Relaxed point defects in Mg2WMo5S8 (P1)

Each is one defect in a periodic cell, named by the atoms that it adds and removes. Nearby atoms may have rearranged, and its site needn't be the most stable one. Unless it was free, the lattice is the bulk crystal's, which may come from another functional.

One S vacancy (Mg8Mo20S31W4), relaxed in r2SCAN+rVV10:
63
Lattice="5.5148 5.3345 6.5677 7.5686 -5.3443 -6.5641 13.2831 2.3678 -13.1277" pbc="T T T"
S 18.692 -1.263 -15.678
Mo 16.484 -0.366 -14.884
Mo 17.559 -2.545 -13.822
S 14.502 0.583 -13.771
Mo 18.761 -0.204 -13.444
W 15.349 -1.547 -12.838
Mo 16.516 0.786 -12.462
S 21.958 2.959 -11.793
S 15.502 3.023 -11.73
Mo 17.583 -1.395 -11.394
S 18.68 0.913 -11.262
S 12 0.926 -11.238
S 15.366 -0.505 -10.603
Mg 13.12 3.19 -10.523
Mg 19.669 3.259 -10.495
Mg 13.262 0.196 -9.235
S 12.038 -2.409 -9.123
S 17.651 4.114 -9.129
S 14.362 2.6 -8.468
S 20.911 2.654 -8.45
Mo 9.804 -1.563 -8.308
Mo 15.36 4.929 -8.302
S 10.927 0.537 -7.961
S 17.508 0.525 -7.946
Mo 16.512 2.78 -7.255
Mo 10.905 -3.735 -7.246
S 7.847 -0.609 -7.203
S 14.405 -0.603 -7.212
Mo 12.044 -1.39 -6.855
Mo 17.612 5.143 -6.868
W 8.683 -2.759 -6.271
W 14.272 3.732 -6.299
Mo 15.332 6.047 -5.958
Mo 9.825 -0.408 -5.88
S 11.96 3.008 -5.949
S 18.493 3.008 -5.914
S 15.407 1.811 -5.17
S 8.855 1.856 -5.163
Mo 10.915 -2.59 -4.817
Mo 16.497 3.934 -4.837
S 11.979 -0.256 -4.67
S 5.465 -0.383 -4.604
S 14.261 4.765 -4.051
S 8.693 -1.752 -4
Mg 6.438 1.921 -3.988
Mg 13.066 2.089 -3.95
Mg 12.255 5.621 -2.61
S 11.018 2.908 -2.549
Mg 6.814 -0.986 -2.41
S 7.693 1.446 -1.902
S 14.261 1.447 -1.884
Mo 8.795 3.784 -1.752
S 4.34 -0.651 -1.394
S 10.762 -0.678 -1.414
Mo 9.862 1.586 -0.707
Mo 11.025 3.91 -0.279
W 7.653 2.585 0.274
S 11.853 1.747 0.624
S 5.312 1.805 0.642
Mo 8.821 4.9 0.695
Mo 9.877 2.685 1.729
S 7.661 3.595 2.539
Mg 5.582 4.398 3.944
